Relaxed structures: W(110) on MgGa2O4(001) (spinel structure)

The metal film is strained to fit the substrate, and the learned potential PET-MAD placed it. DFT then relaxed the substrate's upper half and the film's two nearest planes, with the rest of the film rigid.

The substrate's slab alone (32 Ga, 16 Mg and 64 O atoms), relaxed in r2SCAN+rVV10:
112
Lattice="5.8832 5.8832 0 -11.7663 11.7663 0 0 0 26.5814" pbc="T T F"
O 0.004 2.979 5.5
O 0.004 5.614 5.52
O -5.88 8.862 5.5
O -0.006 9.092 5.522
O -5.879 11.498 5.52
O -0.005 11.727 5.5
O -5.889 14.975 5.522
O -5.889 17.61 5.5
O -2.819 3.093 5.712
O 2.822 3.097 5.731
O -3.066 5.73 5.709
O 3.059 5.731 5.735
O -8.702 8.976 5.712
O -3.061 8.98 5.731
O -8.949 11.613 5.709
O -2.824 11.614 5.735
Mg -1.439 1.466 5.757
Mg 1.44 1.476 5.753
Ga -1.409 4.402 5.764
Ga 1.422 4.412 5.784
Mg -7.322 7.349 5.757
Mg -4.443 7.359 5.753
Ga -7.292 10.286 5.764
Ga -4.461 10.296 5.784
Ga -1.426 10.294 5.784
Ga 1.407 10.305 5.764
Ga -7.309 16.177 5.784
Ga -4.476 16.188 5.764
Mg -0.001 7.354 6.497
Mg -5.885 13.237 6.497
O -4.273 4.397 7.688
O -1.611 4.428 7.688
O 1.621 4.428 7.716
O 4.261 4.395 7.716
O -10.156 10.281 7.688
O -7.494 10.312 7.688
O -4.262 10.312 7.716
O -1.622 10.278 7.716
Ga -2.906 5.873 7.773
Ga 2.908 5.879 7.814
O -4.199 7.348 7.779
O -1.558 7.348 7.798
O 1.556 7.36 7.799
O 4.197 7.361 7.781
Ga -2.91 8.829 7.816
Ga 2.905 8.835 7.774
Ga -8.789 11.757 7.773
Ga -2.975 11.763 7.814
O -10.082 13.231 7.779
O -7.441 13.232 7.798
O -4.327 13.243 7.799
O -1.686 13.244 7.781
Ga -8.793 14.712 7.816
Ga -2.978 14.718 7.774
Mg 0 4.412 8.787
Mg -5.883 10.296 8.787
Mg 0 10.296 8.787
Mg -5.883 16.179 8.787
Ga -1.467 1.504 9.755
O -2.935 5.97 9.774
O 2.935 6.099 9.793
Ga -4.417 7.321 9.757
Ga -1.461 7.318 9.798
Ga -7.35 7.388 9.755
Ga 1.46 7.39 9.798
O -2.936 8.61 9.794
O 2.935 8.739 9.774
O -8.819 11.853 9.774
O -2.948 11.982 9.793
Ga -10.3 13.204 9.757
Ga -7.344 13.202 9.798
Ga -4.423 13.273 9.798
O -8.819 14.493 9.794
O -2.948 14.622 9.774
O 0.015 0.151 9.858
O -0.016 2.79 9.859
O -5.868 6.034 9.858
O -0.016 6.023 9.886
O -5.899 8.673 9.859
O 0.015 8.685 9.886
O -5.9 11.906 9.886
O -5.868 14.568 9.886
Mg -2.942 4.412 11.073
Mg -8.825 10.296 11.073
O -1.318 1.354 11.842
O 1.317 1.589 11.843
Ga -0.002 2.989 11.79
Mg 2.936 2.972 11.82
Ga 0.009 5.821 11.811
Mg 2.946 5.853 11.819
O -7.201 7.237 11.842
O -4.566 7.472 11.843
Ga -5.885 8.872 11.79
Mg -2.947 8.855 11.82
Ga -0.009 8.887 11.81
Ga -5.874 11.705 11.811
Mg -2.937 11.736 11.819
Ga 0.001 11.72 11.79
Ga -5.892 14.77 11.81
Ga -5.882 17.603 11.79
O 1.319 7.231 11.864
O -1.319 7.479 11.862
O -4.565 13.114 11.864
O -7.202 13.362 11.862
O -1.205 4.409 12.05
O 1.432 4.408 12.072
O -7.088 10.292 12.05
O -4.452 10.291 12.072
O -1.433 10.301 12.072
O 1.203 10.301 12.05
O -7.316 16.184 12.072
O -4.68 16.184 12.05

The strained film alone (76 W atoms), relaxed in r2SCAN+rVV10:
76
Lattice="5.8832 5.8832 0 -11.7663 11.7663 0 0 0 26.5814" pbc="T T F"
W -1.749 2.741 14.3
W 1.037 3.051 14.3
W -2.988 5.219 14.3
W -0.201 5.528 14.3
W 2.586 5.838 14.3
W 5.372 6.147 14.3
W -7.013 7.386 14.3
W -4.226 7.696 14.3
W -1.44 8.005 14.3
W 1.347 8.315 14.3
W -8.252 9.863 14.3
W -5.465 10.173 14.3
W -2.678 10.482 14.3
W 0.109 10.792 14.3
W -9.49 12.34 14.3
W -6.704 12.65 14.3
W -3.917 12.96 14.3
W -7.942 15.127 14.3
W -5.155 15.437 14.3
W 0.263 1.658 16.423
W -3.762 3.825 16.423
W -0.975 4.135 16.423
W 1.811 4.445 16.423
W 4.598 4.754 16.423
W -5.001 6.302 16.423
W -2.214 6.612 16.423
W 0.573 6.922 16.423
W 3.36 7.231 16.423
W -6.239 8.78 16.423
W -3.452 9.089 16.423
W -0.666 9.399 16.423
W -10.264 10.947 16.423
W -7.478 11.257 16.423
W -4.691 11.566 16.423
W -1.904 11.876 16.423
W -8.716 13.734 16.423
W -5.93 14.043 16.423
W -3.143 14.353 16.423
W -1.749 2.742 18.644
W 1.037 3.051 18.644
W -2.988 5.219 18.644
W -0.201 5.528 18.644
W 2.586 5.838 18.644
W 5.372 6.148 18.644
W -7.013 7.386 18.644
W -4.226 7.696 18.644
W -1.44 8.006 18.644
W 1.347 8.315 18.644
W -8.252 9.863 18.644
W -5.465 10.173 18.644
W -2.678 10.483 18.644
W 0.108 10.792 18.644
W -9.49 12.341 18.644
W -6.704 12.65 18.644
W -3.917 12.96 18.644
W -7.942 15.127 18.644
W -5.155 15.437 18.644
W 0.263 1.658 20.879
W -3.762 3.825 20.879
W -0.975 4.135 20.879
W 1.811 4.445 20.879
W 4.598 4.754 20.879
W -5.001 6.302 20.879
W -2.214 6.612 20.879
W 0.573 6.922 20.879
W 3.36 7.231 20.879
W -6.239 8.78 20.879
W -3.452 9.089 20.879
W -0.666 9.399 20.879
W -10.264 10.947 20.879
W -7.478 11.257 20.879
W -4.691 11.566 20.879
W -1.904 11.876 20.879
W -8.716 13.734 20.879
W -5.929 14.044 20.879
W -3.143 14.353 20.879
